Relaxed point defects in MgTaN2 (I41/amd)

Each is one defect in a periodic cell, named by the atoms that it adds and removes. Nearby atoms may have rearranged, and its site needn't be the most stable one. Unless it was free, the lattice is the bulk crystal's, which may come from another functional.

O in place of one N atom (Mg20N39OTa20), relaxed in r2SCAN:
80
Lattice="-8.5745 4.2872 0 -4.2872 -8.5745 0 4.2872 0 8.8452" pbc="T T T"
O -4.288 -7.503 1.118
Mg -8.571 -5.353 1.08
N -6.44 -5.395 1.088
Mg -4.306 -5.377 1.114
Ta -10.569 -3.185 1.105
N -8.568 -3.196 1.055
Ta -6.459 -3.179 1.117
N -4.26 -3.222 1.113
Ta -2.151 -3.224 1.052
N -10.715 -1.106 1.127
Mg -4.288 -1.103 1.13
Mg 0.004 -1.057 1.108
Mg -8.562 -1.044 1.109
N -2.14 -1.032 1.106
Ta -6.395 1.024 1.121
N -8.601 1.075 1.117
N -4.293 1.057 1.057
Ta -2.29 1.06 1.116
N -6.428 3.247 1.081
N -6.43 -1.073 1.165
N -2.179 -7.502 3.306
N -8.574 -5.359 3.26
Mg -6.433 -5.371 3.315
N -4.293 -5.357 3.291
Mg -2.128 -5.351 3.307
Ta -8.539 -3.234 3.311
Ta -4.327 -3.248 3.321
N -2.142 -3.216 3.278
N -8.559 -1.06 3.323
N -4.296 -1.079 3.336
Mg -2.146 -1.08 3.314
N -0.001 -1.078 3.313
Ta -8.541 1.078 3.314
N -6.46 1.085 3.35
Ta -4.324 1.107 3.299
N -2.108 1.075 3.305
Mg -6.441 3.231 3.295
Ta -4.282 -7.495 3.442
N -6.405 -3.233 3.358
Mg -6.432 -1.077 3.352
Mg -2.122 -7.509 5.539
N -6.436 -5.36 5.539
Ta -4.256 -5.375 5.509
N -2.147 -5.369 5.487
N -4.275 -3.201 5.515
Mg -2.141 -3.2 5.5
N -0.011 -3.223 5.519
N -6.417 -1.08 5.543
N -2.16 -1.061 5.524
Ta 0.012 -1.063 5.543
Ta -4.277 -1.042 5.527
Mg -6.438 1.065 5.52
N -4.295 1.061 5.536
Mg -2.165 1.073 5.531
N -6.421 3.225 5.492
Ta -4.319 3.221 5.499
Ta -0.019 -5.387 5.556
N -8.577 -3.205 5.559
Mg -6.428 -3.217 5.553
N 0.007 1.064 5.573
Ta -6.424 -5.393 7.733
N -4.303 -5.351 7.738
Ta -2.138 -5.322 7.7
Mg -8.577 -3.231 7.736
Mg -4.282 -3.205 7.694
N -2.137 -3.235 7.71
Mg -0.017 -3.22 7.736
N -4.289 -1.063 7.735
Ta 2.114 -1.115 7.727
N -6.439 1.079 7.685
Mg -4.275 1.078 7.737
N -2.141 1.091 7.727
Mg 0.002 1.074 7.719
N -4.274 3.214 7.744
N -2.134 -7.494 7.779
N 0.013 -5.363 7.782
N -6.441 -3.23 7.783
Ta -2.111 -1.077 7.766
N -0.007 -1.084 7.785
Ta -6.449 -1.029 7.763
